Relaxed structures: AuSn2 with In on 2 of 16 Sn sites

The cell and atoms relaxed within their starting symmetry. The learned potential PET-MAD chose the sites of any additives.

The crystal (Au8In2Sn14), relaxed in r2SCAN:
24
Lattice="6.9239 -0.029 -0.0261 -0.029 7.0573 -0.0002 -0.0444 -0.0004 12.1517" pbc="T T T"
Sn 4.445 1.796 1.009
Sn 5.905 5.299 1.067
Au 0.051 0.805 1.451
Au 3.375 4.333 1.451
Sn 0.881 3.361 2.095
Sn 2.542 6.91 2.113
Sn 5.995 6.944 3.946
Sn 4.306 3.405 3.96
Au 6.83 4.351 4.52
Au 3.508 0.84 4.625
Sn 2.416 5.367 5.008
Sn 0.981 1.861 5.073
In 5.811 5.185 6.977
Sn 4.437 1.706 7.124
Au 0.044 2.731 7.535
Au 3.304 6.241 7.492
In 0.804 0.134 8.234
Sn 2.544 3.665 8.183
Sn 4.326 0.081 9.995
Sn 6.032 3.6 10.013
Au 3.5 2.663 10.668
Au 6.793 6.175 10.714
Sn 0.964 1.682 11.142
Sn 2.411 5.199 11.108
